Relaxed structures from a DFT study of Bi on Mo's site in free-standing monolayer 2H-MoS2

They can include metastable forms and reference structures, such as a clean host or a free molecule. Learned potentials proposed many of the starting structures, and made any amorphous part.

A slab (BiMo35S72, charge +1), relaxed in HSE06:
108
Lattice="18.902 0 0 -9.451 16.3696 0 0 0 19" pbc="T T F"
S 9.452 1.826 7.95
S -0.002 2.075 7.932
S -1.603 4.654 7.935
S 1.603 4.652 7.935
S -3.159 7.303 7.945
S 0.001 7.313 7.947
S 3.16 7.302 7.945
S 6.307 7.275 7.95
S 12.596 7.275 7.95
S -4.706 9.984 7.945
S -1.567 10.003 7.944
S 1.569 10.003 7.944
S 4.708 9.985 7.946
S -6.217 12.659 7.935
S -3.108 12.706 7.944
S 0.001 12.719 7.944
S 3.111 12.706 7.945
S 6.22 12.661 7.935
S -7.589 15.33 7.906
S 7.593 15.335 7.909
S -4.592 15.425 7.937
S -1.539 15.449 7.943
S 1.54 15.449 7.943
S 4.593 15.425 7.937
S 3.163 1.816 7.979
S 6.322 1.826 7.952
S 12.581 1.826 7.952
S 15.741 1.817 7.98
S 4.74 4.557 7.953
S 7.882 4.553 7.95
S 11.021 4.553 7.95
S 14.163 4.558 7.953
S 9.452 7.274 7.95
S 7.876 9.992 7.952
S 11.028 9.992 7.952
S 9.452 12.738 7.975
Mo 9.452 0 9.5
Mo 4.745 2.736 9.5
Mo 7.885 2.737 9.5
Mo 11.018 2.737 9.5
Mo 14.158 2.736 9.5
Mo -1.606 2.882 9.5
Mo 1.607 2.879 9.5
Mo -3.171 5.504 9.5
Mo 0.001 5.516 9.5
Mo 3.172 5.503 9.5
Mo 6.311 5.462 9.5
Mo 9.451 5.46 9.5
Mo 12.592 5.462 9.5
Mo -4.727 8.185 9.5
Mo -1.577 8.202 9.5
Mo 1.579 8.202 9.5
Mo 4.729 8.185 9.5
Mo 7.877 8.181 9.5
Mo 11.026 8.18 9.5
Mo -6.27 10.876 9.5
Mo -3.132 10.898 9.5
Mo 0.001 10.908 9.5
Mo 3.134 10.898 9.5
Mo 6.273 10.877 9.5
Mo 9.452 10.902 9.5
Mo -7.753 13.538 9.5
Mo 7.757 13.539 9.5
Mo -4.66 13.607 9.5
Mo -1.552 13.63 9.5
Mo 1.554 13.63 9.5
Mo 4.662 13.608 9.5
Mo -6.126 16.312 9.5
Mo 6.128 16.311 9.5
Bi 9.456 16.325 9.5
Mo -3.082 16.362 9.5
Mo 3.083 16.363 9.5
S 3.163 1.816 11.022
S 6.322 1.826 11.049
S 12.581 1.826 11.049
S 15.741 1.817 11.021
S 4.74 4.557 11.048
S 14.163 4.558 11.048
S 7.876 9.993 11.049
S 11.028 9.992 11.049
S 9.452 12.738 11.026
S 9.452 1.826 11.051
S -0.002 2.075 11.069
S 7.882 4.553 11.051
S 11.021 4.553 11.051
S -1.603 4.654 11.066
S 1.603 4.652 11.066
S -3.159 7.303 11.056
S 0.001 7.313 11.054
S 3.16 7.302 11.056
S 6.307 7.275 11.051
S 9.452 7.274 11.05
S 12.596 7.275 11.051
S -4.706 9.984 11.055
S -1.567 10.003 11.056
S 1.569 10.003 11.056
S 4.708 9.985 11.055
S -6.217 12.659 11.065
S -3.108 12.706 11.056
S 0.001 12.719 11.057
S 3.111 12.706 11.056
S 6.22 12.661 11.065
S -7.589 15.33 11.094
S 7.593 15.335 11.091
S -4.592 15.425 11.063
S -1.539 15.449 11.058
S 1.54 15.449 11.058
S 4.593 15.425 11.064

A slab (BiMo35S72, net moment 1 μB), relaxed in HSE06:
108
Lattice="18.902 0 0 -9.451 16.3696 0 0 0 19" pbc="T T F"
S 0 2.105 7.925
S -1.601 4.666 7.934
S 1.6 4.665 7.934
S -3.159 7.308 7.944
S 0 7.323 7.944
S 3.158 7.307 7.944
S -4.706 9.987 7.943
S -1.569 10.009 7.944
S 1.568 10.009 7.944
S 4.706 9.987 7.943
S -6.235 12.663 7.944
S -3.115 12.708 7.945
S 0 12.722 7.944
S 3.114 12.708 7.945
S 6.235 12.663 7.943
S -7.608 15.333 7.911
S 7.608 15.334 7.911
S -4.602 15.422 7.936
S -1.544 15.449 7.944
S 1.542 15.449 7.944
S 4.6 15.422 7.937
S 3.142 1.814 7.984
S 6.313 1.823 7.953
S 9.451 1.823 7.951
S 12.588 1.823 7.953
S 15.759 1.815 7.984
S 7.879 4.549 7.951
S 11.023 4.549 7.951
S 4.734 4.553 7.953
S 14.167 4.553 7.954
S 6.304 7.272 7.951
S 9.451 7.269 7.95
S 12.598 7.272 7.951
S 7.87 9.986 7.953
S 11.032 9.986 7.954
S 9.451 12.708 7.967
Mo 4.735 2.732 9.5
Mo 7.881 2.733 9.5
Mo 11.02 2.733 9.5
Mo 14.166 2.732 9.5
Mo -1.599 2.897 9.5
Mo 1.599 2.898 9.5
Mo -3.17 5.51 9.5
Mo 0 5.531 9.499
Mo 3.17 5.51 9.499
Mo 6.306 5.458 9.5
Mo 9.451 5.456 9.5
Mo 12.596 5.458 9.5
Mo -4.726 8.188 9.5
Mo -1.578 8.209 9.499
Mo 1.578 8.209 9.499
Mo 4.725 8.188 9.499
Mo 7.876 8.174 9.5
Mo 11.025 8.174 9.5
Mo -6.266 10.873 9.5
Mo -3.134 10.9 9.5
Mo 0 10.913 9.5
Mo 3.134 10.9 9.5
Mo 6.266 10.873 9.5
Mo 9.451 10.891 9.5
Mo -7.798 13.534 9.5
Mo 7.798 13.534 9.5
Mo -4.666 13.608 9.5
Mo -1.556 13.63 9.5
Mo 1.555 13.63 9.5
Mo 4.665 13.608 9.5
Mo -6.141 16.298 9.5
Mo 6.141 16.298 9.5
Bi 9.45 16.303 9.499
Mo -3.09 16.36 9.5
Mo -0.001 16.368 9.5
Mo 3.088 16.36 9.5
S 3.142 1.815 11.016
S 6.313 1.823 11.047
S 9.451 1.823 11.049
S 12.588 1.823 11.047
S 15.759 1.815 11.016
S 7.879 4.549 11.048
S 11.023 4.549 11.048
S 4.734 4.553 11.046
S 14.167 4.554 11.046
S 6.304 7.272 11.048
S 9.451 7.269 11.049
S 12.598 7.272 11.048
S 7.869 9.985 11.046
S 11.032 9.985 11.046
S 9.451 12.708 11.033
S 0 2.105 11.074
S -1.601 4.666 11.065
S 1.6 4.666 11.065
S -3.159 7.308 11.055
S 0 7.323 11.055
S 3.158 7.307 11.055
S -4.706 9.986 11.056
S -1.568 10.009 11.055
S 1.568 10.009 11.055
S 4.706 9.986 11.056
S -6.235 12.662 11.057
S -3.115 12.708 11.055
S 0 12.722 11.056
S 3.114 12.708 11.055
S 6.235 12.662 11.056
S -7.608 15.334 11.089
S 7.608 15.334 11.088
S -4.602 15.422 11.063
S -1.544 15.449 11.056
S 1.542 15.449 11.056
S 4.601 15.422 11.063

A slab (BiMo35S72, net moment 3 μB), relaxed in HSE06:
108
Lattice="18.902 0 0 -9.451 16.3696 0 0 0 19" pbc="T T F"
S 0.001 2.121 7.872
S -1.597 4.651 7.944
S 1.598 4.651 7.944
S -3.156 7.302 7.949
S 0 7.318 7.948
S 3.156 7.302 7.949
S -4.705 9.985 7.947
S -1.568 10.007 7.948
S 1.568 10.007 7.948
S 4.704 9.984 7.948
S -6.223 12.661 7.94
S -3.113 12.71 7.945
S 0 12.723 7.947
S 3.112 12.71 7.946
S 6.221 12.659 7.942
S -7.616 15.311 7.869
S 7.614 15.308 7.87
S -4.625 15.428 7.941
S 4.624 15.428 7.942
S -1.548 15.452 7.947
S 1.549 15.452 7.948
S 3.149 1.819 7.98
S 6.313 1.823 7.955
S 9.452 1.823 7.953
S 12.59 1.823 7.956
S 15.755 1.817 7.982
S 7.88 4.549 7.954
S 11.023 4.549 7.954
S 4.735 4.556 7.956
S 14.168 4.555 7.956
S 6.304 7.273 7.954
S 9.451 7.271 7.954
S 12.598 7.273 7.954
S 7.873 9.991 7.955
S 11.029 9.991 7.954
S 9.45 12.734 7.979
Bi -0.001 0 9.496
Mo 9.451 -0.001 9.502
Mo 4.737 2.735 9.502
Mo 7.882 2.732 9.502
Mo 11.021 2.732 9.503
Mo 14.166 2.734 9.503
Mo -1.6 2.874 9.503
Mo 1.602 2.874 9.503
Mo -3.168 5.504 9.504
Mo 0 5.525 9.504
Mo 3.169 5.504 9.504
Mo 6.308 5.459 9.503
Mo 9.452 5.457 9.503
Mo 12.596 5.459 9.503
Mo -4.725 8.185 9.503
Mo -1.577 8.206 9.504
Mo 1.577 8.205 9.504
Mo 4.725 8.185 9.503
Mo 7.877 8.178 9.502
Mo 11.026 8.178 9.502
Mo -6.268 10.874 9.501
Mo -3.133 10.901 9.502
Mo 0 10.913 9.503
Mo 3.133 10.901 9.503
Mo 6.268 10.872 9.502
Mo 9.451 10.901 9.501
Mo -7.763 13.546 9.499
Mo 7.761 13.545 9.5
Mo -4.667 13.608 9.5
Mo -1.556 13.632 9.501
Mo 1.556 13.632 9.502
Mo 4.666 13.607 9.502
Mo -6.161 16.32 9.5
Mo 6.161 16.318 9.501
Mo -3.1 16.361 9.501
Mo 3.1 16.362 9.502
S 3.149 1.817 11.023
S 6.312 1.822 11.049
S 12.59 1.822 11.05
S 15.755 1.816 11.023
S 7.874 9.992 11.049
S 11.029 9.993 11.048
S 9.451 12.735 11.021
S 9.451 1.823 11.051
S 0.001 2.116 11.131
S 7.88 4.549 11.052
S 11.023 4.549 11.052
S -1.597 4.649 11.063
S 1.598 4.649 11.063
S 4.736 4.555 11.05
S 14.168 4.555 11.05
S -3.156 7.303 11.058
S 0 7.319 11.06
S 3.157 7.302 11.058
S 6.305 7.273 11.052
S 9.452 7.271 11.051
S 12.598 7.274 11.051
S -4.705 9.986 11.056
S -1.568 10.008 11.058
S 1.568 10.008 11.058
S 4.705 9.985 11.057
S -6.224 12.663 11.06
S -3.114 12.711 11.057
S -0.001 12.724 11.057
S 3.113 12.71 11.058
S 6.223 12.66 11.061
S -7.618 15.312 11.128
S 7.617 15.309 11.129
S -4.626 15.428 11.06
S 4.625 15.427 11.062
S -1.549 15.452 11.056
S 1.548 15.452 11.057

A slab (BiMo35S72, net moment 1 μB), relaxed in HSE06:
108
Lattice="18.902 0 0 -9.451 16.3696 0 0 0 19" pbc="T T F"
S -0.001 2.107 7.927
S -1.601 4.668 7.938
S 1.6 4.668 7.938
S -4.706 9.986 7.95
S 4.705 9.986 7.95
S -6.235 12.661 7.947
S 6.234 12.662 7.947
S -7.607 15.332 7.911
S 7.606 15.333 7.911
S -4.6 15.422 7.94
S -1.543 15.449 7.95
S 1.542 15.449 7.95
S 4.599 15.422 7.94
S 3.142 1.816 7.986
S 6.314 1.823 7.958
S 9.45 1.824 7.958
S 12.587 1.823 7.958
S 15.758 1.816 7.986
S 7.879 4.55 7.958
S 11.022 4.55 7.958
S 4.734 4.555 7.959
S 14.166 4.555 7.959
S -3.159 7.309 7.951
S -0.001 7.325 7.951
S 3.158 7.309 7.951
S 6.303 7.272 7.958
S 9.45 7.269 7.957
S 12.598 7.272 7.958
S -1.569 10.01 7.951
S 1.568 10.01 7.951
S 7.869 9.984 7.959
S 11.032 9.984 7.959
S -3.114 12.708 7.951
S -0.001 12.722 7.951
S 3.113 12.708 7.951
S 9.45 12.705 7.969
Mo 9.45 -0.001 9.506
Mo 4.735 2.732 9.504
Mo 7.881 2.733 9.506
Mo 11.02 2.733 9.506
Mo 14.166 2.732 9.504
Mo -1.6 2.898 9.501
Mo 1.598 2.898 9.501
Mo -3.17 5.511 9.505
Mo -0.001 5.531 9.504
Mo 3.169 5.511 9.505
Mo 6.305 5.459 9.506
Mo 9.45 5.456 9.507
Mo 12.595 5.459 9.506
Mo -4.726 8.188 9.507
Mo -1.579 8.209 9.507
Mo 1.577 8.209 9.507
Mo 4.725 8.188 9.507
Mo 7.876 8.174 9.506
Mo 11.025 8.174 9.506
Mo -6.267 10.873 9.505
Mo -3.135 10.901 9.507
Mo -0.001 10.913 9.507
Mo 3.133 10.901 9.507
Mo 6.266 10.873 9.505
Mo 9.45 10.891 9.504
Mo -7.799 13.534 9.501
Mo 7.798 13.534 9.501
Mo -4.666 13.608 9.504
Mo -1.556 13.631 9.506
Mo 1.555 13.631 9.506
Mo 4.665 13.608 9.504
Mo -6.141 16.298 9.501
Mo 6.14 16.298 9.501
Bi 9.451 16.304 9.498
Mo -3.09 16.361 9.505
Mo 3.088 16.361 9.505
S 3.14 1.814 11.018
S 15.76 1.814 11.018
S 9.45 12.709 11.035
S 6.312 1.823 11.052
S 9.45 1.824 11.055
S 12.589 1.823 11.052
S -0.001 2.104 11.074
S 7.878 4.549 11.055
S 11.022 4.549 11.055
S 4.733 4.553 11.051
S 14.168 4.553 11.051
S -1.601 4.665 11.069
S 1.599 4.665 11.069
S -3.159 7.307 11.061
S -0.001 7.323 11.061
S 3.158 7.307 11.061
S 6.303 7.272 11.055
S 9.45 7.27 11.056
S 12.598 7.272 11.055
S -4.707 9.987 11.062
S -1.569 10.009 11.062
S 1.568 10.009 11.062
S 4.706 9.987 11.062
S 7.869 9.987 11.052
S 11.031 9.987 11.052
S -6.237 12.664 11.06
S -3.116 12.709 11.061
S -0.001 12.722 11.063
S 3.115 12.709 11.061
S 6.236 12.664 11.06
S -7.61 15.333 11.089
S 7.609 15.334 11.089
S -4.603 15.422 11.067
S -1.544 15.45 11.062
S 1.543 15.45 11.062
S 4.602 15.422 11.067

A slab (BiMo35S72, charge +2, net moment 1 μB), relaxed in HSE06:
108
Lattice="18.902 0 0 -9.451 16.3696 0 0 0 19" pbc="T T F"
S 9.453 1.825 7.947
S 12.583 1.825 7.949
S 0.014 2.102 7.921
S 7.884 4.551 7.949
S 11.022 4.551 7.949
S -1.6 4.654 7.931
S 1.607 4.667 7.929
S -3.16 7.299 7.945
S 0 7.316 7.947
S 3.161 7.304 7.944
S 6.308 7.272 7.947
S 9.453 7.268 7.949
S 12.596 7.271 7.946
S -4.708 9.981 7.944
S -1.57 10.005 7.943
S 1.568 10.006 7.943
S 4.706 9.981 7.944
S 7.873 9.983 7.948
S 6.218 12.649 7.933
S -6.22 12.656 7.931
S -3.114 12.709 7.946
S 0 12.722 7.943
S 3.113 12.708 7.945
S -7.618 15.33 7.919
S 7.622 15.316 7.919
S -4.602 15.425 7.929
S 4.61 15.427 7.933
S -1.543 15.453 7.943
S 1.546 15.452 7.944
S 3.151 1.818 7.979
S 6.319 1.828 7.95
S 15.75 1.827 7.975
S 4.744 4.556 7.951
S 14.162 4.553 7.951
S 11.026 9.986 7.951
S 9.458 12.723 7.973
Mo 9.452 0.003 9.5
Mo 4.744 2.736 9.5
Mo 7.887 2.733 9.5
Mo 11.019 2.733 9.5
Mo 14.155 2.733 9.5
Mo -1.615 2.889 9.5
Mo 1.609 2.907 9.5
Mo -3.168 5.497 9.5
Mo 0.003 5.515 9.5
Mo 3.174 5.503 9.5
Mo 6.312 5.461 9.5
Mo 9.453 5.456 9.5
Mo 12.594 5.462 9.5
Mo -1.579 8.202 9.5
Mo 1.58 8.204 9.5
Mo 4.73 8.182 9.5
Mo 7.878 8.175 9.5
Mo 11.028 8.174 9.5
Mo 14.172 8.181 9.5
Mo -6.273 10.876 9.5
Mo -3.136 10.898 9.5
Mo -0.001 10.91 9.5
Mo 3.134 10.899 9.5
Mo 6.273 10.87 9.5
Mo 9.447 10.89 9.5
Mo -7.758 13.525 9.5
Mo 7.754 13.528 9.5
Mo -4.671 13.612 9.5
Mo -1.555 13.633 9.5
Mo 1.556 13.632 9.5
Mo 4.669 13.608 9.5
Mo -6.127 16.307 9.5
Mo 6.14 16.315 9.5
Mo -3.096 16.364 9.5
Mo 3.098 16.365 9.5
Bi 9.444 16.359 9.499
S 3.151 1.818 11.021
S 6.32 1.828 11.049
S 15.75 1.827 11.026
S 4.744 4.556 11.049
S 14.161 4.553 11.049
S 11.026 9.986 11.049
S 9.458 12.723 11.027
S 9.453 1.825 11.053
S 12.582 1.825 11.052
S 0.014 2.102 11.079
S 7.884 4.55 11.051
S 11.022 4.551 11.051
S -1.6 4.654 11.07
S 1.607 4.667 11.072
S -3.16 7.3 11.056
S 0 7.316 11.054
S 3.161 7.304 11.056
S 6.308 7.272 11.053
S 9.453 7.268 11.051
S 12.596 7.271 11.054
S -4.708 9.982 11.055
S -1.57 10.005 11.057
S 1.568 10.006 11.057
S 4.707 9.981 11.056
S 7.873 9.983 11.051
S 6.218 12.649 11.067
S -6.22 12.656 11.069
S -3.114 12.709 11.054
S 0 12.722 11.057
S 3.113 12.708 11.055
S -7.618 15.33 11.081
S 7.622 15.316 11.081
S -4.602 15.425 11.071
S 4.61 15.427 11.068
S -1.543 15.453 11.056
S 1.546 15.452 11.056

A slab (BiMo35S72, charge -1), relaxed in r2SCAN+rVV10:
108
Lattice="19.0338 0 0 -9.5169 16.4837 0 0 0 19" pbc="T T F"
S 6.36 1.834 7.946
S 9.522 1.835 7.944
S 12.683 1.834 7.946
S 0.005 2.115 7.907
S 4.77 4.589 7.946
S 7.938 4.581 7.944
S 11.105 4.581 7.944
S 14.273 4.588 7.946
S -1.607 4.688 7.932
S 1.616 4.686 7.933
S 6.351 7.326 7.944
S 9.521 7.324 7.944
S 12.692 7.326 7.944
S -3.173 7.358 7.936
S 0.004 7.371 7.937
S 3.181 7.357 7.936
S -4.73 10.056 7.936
S -1.573 10.079 7.936
S 1.582 10.079 7.936
S 4.739 10.055 7.936
S 7.931 10.064 7.947
S 11.112 10.064 7.947
S -6.26 12.747 7.933
S 6.269 12.747 7.933
S -3.13 12.8 7.937
S 0.004 12.812 7.936
S 3.139 12.8 7.937
S -7.681 15.427 7.906
S 7.691 15.428 7.908
S -4.649 15.537 7.933
S 4.657 15.537 7.933
S -1.553 15.558 7.936
S 1.562 15.558 7.936
S 3.177 1.832 7.969
S 15.868 1.832 7.971
S 9.522 12.822 7.97
Bi 0.006 0.001 9.5
Mo 4.771 2.753 9.5
Mo 7.94 2.751 9.5
Mo 11.103 2.751 9.5
Mo 14.272 2.753 9.5
Mo -1.614 2.895 9.5
Mo 1.626 2.893 9.5
Mo 6.354 5.498 9.5
Mo 9.521 5.496 9.5
Mo 12.689 5.498 9.5
Mo -3.185 5.551 9.5
Mo 0.004 5.566 9.5
Mo 3.193 5.551 9.5
Mo -4.75 8.245 9.5
Mo 4.759 8.245 9.5
Mo 7.936 8.237 9.5
Mo 11.107 8.237 9.5
Mo -1.583 8.266 9.5
Mo 1.592 8.266 9.5
Mo -6.301 10.948 9.5
Mo 6.31 10.948 9.5
Mo -3.149 10.978 9.5
Mo 0.004 10.99 9.5
Mo 3.157 10.977 9.5
Mo 9.522 10.981 9.5
Mo -7.817 13.636 9.5
Mo 7.827 13.635 9.5
Mo -4.693 13.702 9.5
Mo -1.561 13.727 9.5
Mo 1.57 13.727 9.5
Mo 4.702 13.702 9.5
Mo -6.197 16.442 9.5
Mo 6.206 16.439 9.5
Mo -3.112 16.471 9.5
Mo 0.004 16.48 9.5
Mo 3.12 16.472 9.5
S 3.177 1.832 11.031
S 15.868 1.832 11.029
S 9.522 12.822 11.03
S 6.36 1.834 11.053
S 9.522 1.835 11.055
S 12.683 1.834 11.053
S 0.005 2.114 11.093
S 4.77 4.589 11.053
S 7.938 4.581 11.055
S 11.105 4.581 11.055
S 14.273 4.589 11.053
S -1.607 4.688 11.067
S 1.616 4.686 11.067
S 6.351 7.326 11.055
S 9.521 7.324 11.055
S 12.692 7.326 11.055
S -3.172 7.358 11.064
S 0.004 7.371 11.063
S 3.181 7.357 11.064
S -4.73 10.055 11.064
S -1.573 10.079 11.063
S 1.582 10.079 11.063
S 4.739 10.055 11.064
S 7.931 10.064 11.053
S 11.112 10.064 11.053
S -6.26 12.746 11.067
S 6.269 12.746 11.067
S -3.13 12.8 11.063
S 0.004 12.812 11.063
S 3.138 12.799 11.063
S -7.681 15.428 11.094
S 7.692 15.428 11.092
S -4.649 15.537 11.067
S 4.656 15.537 11.067
S -1.553 15.558 11.064
S 1.561 15.558 11.064

A slab (BiMo35S72, charge -1, net moment 2 μB), relaxed in r2SCAN+rVV10:
108
Lattice="19.0338 0 0 -9.5169 16.4837 0 0 0 19" pbc="T T F"
S 6.353 1.831 7.948
S 9.517 1.833 7.945
S 12.681 1.831 7.946
S 0.003 2.117 7.868
S 4.763 4.581 7.949
S 7.932 4.578 7.947
S 11.101 4.578 7.946
S 14.272 4.581 7.947
S -1.603 4.679 7.932
S 1.606 4.681 7.932
S 6.346 7.322 7.946
S 9.517 7.321 7.945
S 12.688 7.322 7.945
S -3.177 7.353 7.939
S 0.001 7.371 7.938
S 3.178 7.353 7.94
S -4.74 10.058 7.938
S -1.579 10.077 7.939
S 1.58 10.077 7.938
S 4.74 10.058 7.938
S 7.926 10.06 7.947
S 11.109 10.06 7.947
S -6.285 12.762 7.939
S -3.137 12.796 7.938
S 0 12.809 7.938
S 3.138 12.796 7.936
S 6.286 12.761 7.938
S -7.668 15.442 7.862
S 7.672 15.441 7.863
S -4.651 15.53 7.933
S 4.653 15.531 7.931
S -1.558 15.555 7.939
S 1.558 15.555 7.937
S 3.158 1.823 7.977
S 15.875 1.824 7.973
S 9.518 12.807 7.96
Mo 4.764 2.747 9.502
Mo 7.935 2.748 9.502
Mo 11.1 2.748 9.501
Mo 14.27 2.747 9.499
Mo -1.608 2.893 9.5
Mo 1.607 2.896 9.501
Mo -3.186 5.541 9.501
Mo 3.187 5.542 9.502
Mo 6.347 5.494 9.502
Mo 9.517 5.492 9.502
Mo 12.687 5.494 9.501
Mo 0.001 5.565 9.501
Mo -4.757 8.244 9.501
Mo 4.757 8.244 9.502
Mo 7.931 8.233 9.501
Mo 11.104 8.233 9.501
Mo -1.587 8.263 9.501
Mo 1.588 8.264 9.502
Mo -6.312 10.954 9.501
Mo -3.155 10.976 9.501
Mo 0.001 10.988 9.501
Mo 3.156 10.977 9.501
Mo 6.313 10.954 9.5
Mo 9.517 10.974 9.5
Mo -7.86 13.643 9.5
Mo 7.861 13.643 9.499
Mo -4.7 13.702 9.501
Mo -1.567 13.723 9.501
Mo 1.568 13.723 9.5
Mo 4.701 13.702 9.499
Mo -6.204 16.418 9.501
Mo 6.206 16.42 9.498
Bi 9.518 16.436 9.499
Mo -3.118 16.47 9.502
Mo 0.001 16.479 9.501
Mo 3.119 16.471 9.499
S 3.157 1.822 11.026
S 15.875 1.823 11.025
S 9.517 12.808 11.04
S 6.353 1.831 11.056
S 9.518 1.832 11.057
S 12.682 1.831 11.054
S 0.001 2.115 11.132
S 4.763 4.581 11.056
S 7.933 4.578 11.057
S 11.102 4.578 11.056
S 14.272 4.58 11.054
S -1.604 4.678 11.069
S 1.605 4.681 11.071
S 6.347 7.323 11.057
S 9.517 7.321 11.057
S 12.688 7.322 11.057
S -3.177 7.352 11.063
S 0 7.371 11.065
S 3.178 7.354 11.064
S -4.74 10.058 11.064
S -1.579 10.077 11.064
S 1.58 10.078 11.064
S 4.741 10.059 11.064
S 7.926 10.061 11.054
S 11.108 10.061 11.054
S -6.286 12.762 11.062
S -3.137 12.796 11.065
S 0.001 12.809 11.064
S 3.139 12.797 11.064
S 6.286 12.762 11.061
S -7.67 15.442 11.138
S 7.672 15.442 11.134
S -4.652 15.53 11.07
S 4.654 15.531 11.067
S -1.558 15.555 11.064
S 1.56 15.555 11.063

A slab (BiMo35S72, charge -1), relaxed in HSE06:
108
Lattice="18.902 0 0 -9.451 16.3696 0 0 0 19" pbc="T T F"
S 9.452 1.821 7.949
S -0.002 2.099 7.922
S 7.88 4.549 7.949
S 11.024 4.549 7.949
S -1.601 4.655 7.937
S 1.602 4.653 7.937
S -3.154 7.307 7.94
S 0.001 7.318 7.942
S 3.156 7.306 7.94
S 6.304 7.274 7.949
S 9.452 7.272 7.949
S 12.6 7.274 7.949
S -4.7 9.984 7.941
S -1.566 10.008 7.941
S 1.568 10.009 7.941
S 4.702 9.985 7.941
S -6.22 12.656 7.938
S -3.113 12.711 7.942
S 0.001 12.722 7.941
S 3.115 12.711 7.943
S 6.222 12.657 7.939
S -7.629 15.317 7.919
S 7.633 15.322 7.924
S -4.619 15.429 7.938
S -1.545 15.448 7.941
S 1.547 15.448 7.941
S 4.62 15.428 7.939
S 3.155 1.821 7.976
S 6.314 1.82 7.952
S 12.59 1.82 7.953
S 15.75 1.82 7.978
S 4.734 4.558 7.952
S 14.17 4.557 7.952
S 7.871 9.992 7.953
S 11.032 9.992 7.953
S 9.452 12.728 7.978
Mo 4.737 2.734 9.497
Mo 7.883 2.732 9.497
Mo 11.021 2.732 9.497
Mo 14.167 2.734 9.498
Mo -1.611 2.877 9.499
Mo 1.614 2.874 9.498
Mo -3.166 5.514 9.497
Mo 0.001 5.526 9.497
Mo 3.167 5.513 9.497
Mo 6.308 5.46 9.496
Mo 9.452 5.456 9.497
Mo 12.596 5.46 9.497
Mo -4.721 8.187 9.497
Mo -1.575 8.208 9.496
Mo 1.577 8.208 9.496
Mo 4.722 8.187 9.497
Mo 7.877 8.178 9.497
Mo 11.027 8.178 9.497
Mo -6.259 10.87 9.497
Mo -3.13 10.9 9.496
Mo 0.001 10.913 9.496
Mo 3.132 10.9 9.497
Mo 6.261 10.871 9.498
Mo 9.452 10.9 9.498
Mo -7.766 13.534 9.499
Mo 7.769 13.536 9.5
Mo -4.665 13.607 9.497
Mo -1.554 13.631 9.497
Mo 1.555 13.63 9.497
Mo 4.666 13.607 9.499
Mo -6.153 16.329 9.498
Mo 6.155 16.327 9.5
Bi -9.442 16.367 9.504
Mo -3.092 16.355 9.497
Mo 0.001 16.365 9.497
Mo 3.093 16.355 9.498
S 3.156 1.821 11.02
S 6.315 1.82 11.042
S 9.452 1.821 11.044
S 12.589 1.82 11.043
S 15.749 1.821 11.02
S 7.88 4.549 11.044
S 11.024 4.549 11.045
S 4.734 4.558 11.042
S 14.17 4.558 11.042
S 6.303 7.274 11.044
S 9.452 7.272 11.045
S 12.6 7.274 11.044
S 7.871 9.991 11.043
S 11.033 9.991 11.042
S 9.452 12.727 11.021
S -0.001 2.103 11.078
S -1.601 4.657 11.058
S 1.602 4.654 11.057
S -3.154 7.307 11.053
S 0.001 7.318 11.051
S 3.155 7.306 11.053
S -4.699 9.984 11.053
S -1.566 10.008 11.052
S 1.567 10.008 11.052
S 4.701 9.984 11.053
S -6.218 12.655 11.058
S -3.112 12.71 11.051
S 0.001 12.722 11.052
S 3.113 12.71 11.052
S 6.221 12.655 11.059
S -7.626 15.316 11.081
S 7.631 15.32 11.078
S -4.618 15.429 11.057
S -1.545 15.448 11.053
S 1.546 15.448 11.053
S 4.618 15.428 11.059
